Relaxed crystal structures

Nd3ZnO (Cmcm), relaxed in r2SCAN:
{"group": "Cmcm", "cell": {"a": 3.788, "b": 12.591, "c": 9.857}, "sites": [["Nd", "4c", 0, 0.0561, 0.25], ["Nd", "8f", 0, 0.3725, 0.0535], ["Zn", "4c", 0, 0.7487, 0.25], ["O", "4a", 0, 0, 0]]}

Ca3ZnO (Cmcm), relaxed in r2SCAN:
{"group": "Cmcm", "cell": {"a": 3.656, "b": 12.95, "c": 9.6}, "sites": [["Ca", "4c", 0, 0.0497, 0.25], ["Ca", "8f", 0, 0.3774, 0.0476], ["Zn", "4c", 0, 0.7441, 0.25], ["O", "4a", 0, 0, 0]]}

Ba4ZnO (Immm), relaxed in r2SCAN:
{"group": "Immm", "cell": {"a": 9.673, "b": 11.249, "c": 4.068}, "sites": [["Ba", "4f", 0.2966, 0.5, 0], ["Ba", "4g", 0, 0.2456, 0], ["Zn", "2b", 0, 0.5, 0.5], ["O", "2a", 0, 0, 0]]}

Ca3ZnO (I4/mcm), relaxed in r2SCAN:
{"group": "I4/mcm", "cell": {"a": 6.771, "c": 9.629}, "sites": [["Ca", "4a", 0, 0, 0.25], ["Ca", "8h", 0.2262, 0.7262, 0], ["Zn", "4b", 0, 0.5, 0.25], ["O", "4c", 0, 0, 0]]}
